Relaxed point defects in HfCrGe (P-62m)

Each is one defect in a periodic cell, named by the atoms that it adds and removes. Nearby atoms may have rearranged, and its site needn't be the most stable one. Unless it was free, the lattice is the bulk crystal's, which may come from another functional.

One Hf vacancy (Cr18Ge18Hf17, net moment 39.5 μB), relaxed in r2SCAN:
53
Lattice="3.3871 -5.8666 7.4221 -6.7742 0 7.4221 -3.3871 -5.8666 -7.4221" pbc="T T T"
Cr -5.016 -5.867 -5.629
Cr -2.567 -7.334 -5.511
Cr -2.567 -4.399 -5.511
Ge -3.399 -5.867 -3.691
Cr -2.551 -7.303 -1.845
Cr -5.064 -5.867 -1.85
Cr -2.551 -4.43 -1.845
Hf -1.351 -9.349 0.004
Hf -4.788 -8.302 0
Ge -9.942 -5.867 0.01
Ge -3.417 -5.867 0.004
Hf -0.618 -5.867 0.006
Hf -4.788 -3.431 0
Hf -1.351 -2.384 0.004
Ge -3.369 -9.772 1.849
Ge -6.791 -7.768 1.83
Cr -2.548 -7.303 1.849
Cr -2.548 -4.43 1.849
Ge -6.791 -3.966 1.83
Ge -3.369 -1.961 1.849
Ge 0.006 -7.808 1.866
Cr -5.052 -5.867 1.877
Ge 0.006 -3.926 1.866
Hf -1.396 -9.321 3.727
Hf -4.772 -8.276 3.704
Ge -3.374 -5.867 3.711
Hf -0.599 -5.867 3.725
Hf -4.772 -3.457 3.704
Hf -1.396 -2.413 3.727
Hf -7.38 -5.867 3.757
Cr -5.95 -10.272 5.525
Cr -5.95 -1.461 5.525
Ge -3.41 -9.829 5.596
Ge -6.762 -7.811 5.576
Ge 0.021 -7.824 5.574
Cr -2.553 -7.313 5.567
Cr -5.033 -5.867 5.574
Cr 1.766 -5.867 5.647
Cr -2.553 -4.42 5.567
Ge -6.762 -3.922 5.576
Ge 0.021 -3.909 5.574
Ge -3.41 -1.904 5.596
Hf -4.763 -8.279 7.431
Ge -3.373 -5.867 7.424
Hf -0.599 -5.867 7.424
Hf -4.763 -3.454 7.431
Cr -2.557 -7.311 9.283
Cr -5.039 -5.867 9.254
Cr -2.557 -4.422 9.283
Hf -4.755 -8.276 11.136
Ge -3.398 -5.867 11.124
Hf -0.601 -5.867 11.087
Hf -4.755 -3.458 11.136

One Cr vacancy (Cr17Ge18Hf18, net moment 35 μB), relaxed in r2SCAN:
53
Lattice="3.3871 -5.8666 7.4221 -6.7742 0 7.4221 -3.3871 -5.8666 -7.4221" pbc="T T T"
Cr -2.549 -7.309 -5.57
Cr -2.549 -4.424 -5.57
Cr -5.035 -5.867 -5.533
Ge -3.338 -5.867 -3.691
Cr -5.055 -5.867 -1.883
Cr -2.578 -7.295 -1.797
Cr -2.578 -4.438 -1.797
Hf -1.395 -9.343 0.005
Hf -4.807 -8.308 -0.042
Ge -10.15 -5.867 0.004
Hf -7.344 -5.867 0.024
Hf -0.657 -5.867 0.009
Hf -4.807 -3.425 -0.042
Hf -1.395 -2.39 0.005
Ge -3.54 -5.867 0.068
Ge -6.762 -7.831 1.848
Cr -2.55 -7.33 1.85
Cr -2.55 -4.403 1.85
Ge -6.762 -3.902 1.848
Ge -3.405 -9.774 1.857
Ge 0.004 -7.826 1.853
Ge 0.004 -3.908 1.853
Ge -3.405 -1.959 1.857
Ge -3.529 -5.867 3.636
Hf -1.389 -9.345 3.719
Hf -4.814 -8.298 3.744
Hf -7.333 -5.867 3.681
Hf -0.655 -5.867 3.692
Hf -4.814 -3.436 3.744
Hf -1.389 -2.388 3.719
Cr -2.58 -7.289 5.504
Cr -2.58 -4.444 5.504
Cr -5.958 -10.295 5.565
Ge -3.399 -9.784 5.559
Ge -6.798 -7.813 5.577
Ge -0.008 -7.811 5.555
Cr -5.061 -5.867 5.573
Cr 1.723 -5.867 5.572
Ge -6.798 -3.92 5.577
Ge -0.008 -3.922 5.555
Ge -3.399 -1.949 5.559
Cr -5.958 -1.439 5.565
Hf -4.785 -8.265 7.407
Ge -3.374 -5.867 7.393
Hf -0.611 -5.867 7.421
Hf -4.785 -3.469 7.407
Cr -5.045 -5.867 9.242
Cr -2.567 -7.291 9.274
Cr -2.567 -4.442 9.274
Hf -4.783 -8.275 11.133
Ge -3.409 -5.867 11.129
Hf -0.623 -5.867 11.138
Hf -4.783 -3.458 11.133

One Ge vacancy (Cr18Ge17Hf18, net moment 28.1 μB), relaxed in r2SCAN:
53
Lattice="3.3871 -5.8666 7.4221 -6.7742 0 7.4221 -3.3871 -5.8666 -7.4221" pbc="T T T"
Ge -3.406 -5.876 -3.753
Cr -2.575 -7.291 -1.868
Cr -5.039 -5.867 -1.86
Cr -2.573 -4.442 -1.879
Hf -1.426 -9.297 0.002
Hf -4.782 -8.281 -0.008
Hf -7.362 -5.874 -0.035
Ge -3.387 -5.864 -0.005
Hf -0.611 -5.872 0.01
Hf -4.784 -3.459 -0.005
Hf -1.422 -2.435 0.034
Cr -5.051 -5.866 1.847
Ge -3.409 -9.777 1.868
Ge -6.772 -7.819 1.854
Ge -0.01 -7.834 1.872
Cr -2.57 -7.297 1.859
Cr -2.572 -4.441 1.863
Ge -6.791 -3.925 1.852
Ge -0.004 -3.921 1.869
Ge -3.414 -1.947 1.869
Hf -1.404 -9.317 3.729
Hf -4.793 -8.27 3.722
Hf -7.391 -5.862 3.723
Ge -3.406 -5.867 3.714
Hf -0.634 -5.868 3.725
Hf -4.802 -3.456 3.724
Hf -1.403 -2.405 3.684
Ge 0 -3.907 5.547
Ge -3.4 -9.774 5.563
Ge -6.794 -7.818 5.562
Ge 0.006 -7.825 5.565
Cr -2.556 -7.292 5.585
Cr -5.054 -5.865 5.565
Cr -2.559 -4.433 5.568
Ge -6.797 -3.918 5.573
Ge -3.391 -1.961 5.554
Cr -6.004 -10.304 5.752
Cr 1.895 -5.875 5.828
Cr -6.016 -1.42 5.777
Hf -4.781 -8.245 7.426
Hf -0.652 -5.859 7.421
Ge -3.421 -5.848 7.434
Hf -4.788 -3.457 7.431
Cr -6.051 -10.472 8.98
Cr 1.745 -5.828 9.084
Cr -5.945 -1.38 9.077
Cr -2.589 -7.314 9.271
Cr -5.056 -5.881 9.324
Cr -2.579 -4.439 9.297
Hf -4.783 -8.296 11.112
Hf -4.79 -3.448 11.104
Ge -3.373 -5.882 11.175
Hf -0.616 -5.865 11.151
